Relaxed surfaces of VS (P63/mmc)

Miller indices refer to the conventional cell with roughly a = 3.4 Å, c = 6.0 Å. A slab's termination, or an adsorbate's site, needn't be the most stable one. Unless it was free, the lattice is the bulk crystal's, which may come from another functional.

A (10-12) slab (24 S and 24 V atoms), relaxed in r2SCAN:
48
Lattice="6.966 0 0 0 8.4896 0 0 0 25.8333" pbc="T T F"
S 0.061 0.017 7.278
S 3.544 0.017 7.278
V 1.836 6.825 7.733
V 5.319 6.825 7.733
V 3.398 2.429 7.839
V 6.881 2.429 7.839
S 0.09 4.92 7.812
S 3.573 4.92 7.812
S 1.669 2.181 9.439
S 5.152 2.181 9.439
V 3.391 0.373 9.73
V 6.874 0.373 9.73
V 1.849 4.668 9.651
V 5.332 4.668 9.651
S 1.663 7.132 10.114
S 5.146 7.132 10.114
S 0.078 4.435 11.486
S 3.561 4.435 11.486
V 1.834 2.686 11.881
V 5.317 2.686 11.881
V 3.395 6.901 11.88
V 6.878 6.901 11.88
S 0.075 0.904 12.184
S 3.558 0.904 12.184
S 1.666 6.652 13.649
S 5.149 6.652 13.649
V 1.829 0.655 13.954
V 5.312 0.655 13.954
V 3.391 4.87 13.952
V 6.874 4.87 13.952
S 1.663 3.121 14.347
S 5.146 3.121 14.347
S 0.079 0.424 15.72
S 3.562 0.424 15.72
V 1.834 7.183 16.103
V 5.317 7.183 16.103
V 3.376 2.888 16.183
V 6.859 2.888 16.183
S 0.072 5.375 16.395
S 3.555 5.375 16.395
S 1.652 2.637 18.021
S 5.135 2.637 18.021
V 1.826 5.127 17.994
V 5.309 5.127 17.994
V 3.389 0.732 18.1
V 6.872 0.732 18.1
S 1.68 7.54 18.555
S 5.163 7.54 18.555

A (10-11) slab (40 S and 40 V atoms), relaxed in r2SCAN with the first 28 atoms held:
80
Lattice="6.966 0 0 0 13.2165 0 0 0 28.6697" pbc="T T F"
S 1.664 3.949 12.726
S 5.147 3.949 12.726
S 0.077 10.557 12.726
S 3.56 10.557 12.726
V 3.389 5.731 12.973
V 6.872 5.731 12.973
V 1.835 12.339 12.973
V 5.318 12.339 12.973
S 0.077 0.905 13.22
S 3.56 0.905 13.22
S 1.664 7.513 13.22
S 5.147 7.513 13.22
V 3.389 3.143 14.335
V 6.872 3.143 14.335
V 1.835 9.752 14.335
V 5.318 9.752 14.335
S 0.077 5.382 15.449
S 3.56 5.382 15.449
S 1.664 11.99 15.449
S 5.147 11.99 15.449
V 3.389 0.556 15.696
V 6.872 0.556 15.696
V 1.835 7.164 15.696
V 5.318 7.164 15.696
S 1.664 2.338 15.943
S 5.147 2.338 15.943
S 0.077 8.946 15.943
S 3.56 8.946 15.943
S 1.632 1.27 7.283
S 5.115 1.27 7.283
V 3.367 3.037 7.747
V 6.85 3.037 7.747
S 1.665 4.776 7.805
S 5.148 4.776 7.805
V 3.367 0.53 8.823
V 6.85 0.53 8.823
V 1.84 6.799 9.081
V 5.323 6.799 9.081
S 1.645 9.135 9.876
S 5.128 9.135 9.876
S 0.084 2.557 10.103
S 3.567 2.557 10.103
V 1.842 4.301 10.244
V 5.325 4.301 10.244
V 3.379 10.859 10.33
V 6.862 10.859 10.33
S 1.664 12.664 10.411
S 5.147 12.664 10.411
S 0.084 6.092 10.536
S 3.567 6.092 10.536
V 1.835 1.69 11.628
V 5.318 1.69 11.628
V 3.368 8.329 11.578
V 6.851 8.329 11.578
V 3.39 11.205 17.042
V 6.873 11.205 17.042
V 1.857 4.566 17.092
V 5.34 4.566 17.092
S 1.658 6.803 18.133
S 5.141 6.803 18.133
S 0.078 0.231 18.259
S 3.561 0.231 18.259
V 1.845 2.036 18.34
V 5.328 2.036 18.34
V 3.382 8.594 18.425
V 6.865 8.594 18.425
S 1.658 10.338 18.567
S 5.141 10.338 18.567
S 0.096 3.759 18.793
S 3.579 3.759 18.793
V 3.384 6.096 19.589
V 6.867 6.096 19.589
V 1.857 12.365 19.846
V 5.34 12.365 19.846
S 0.076 8.119 20.865
S 3.559 8.119 20.865
V 1.857 9.858 20.923
V 5.34 9.858 20.923
S 0.11 11.625 21.387
S 3.593 11.625 21.387
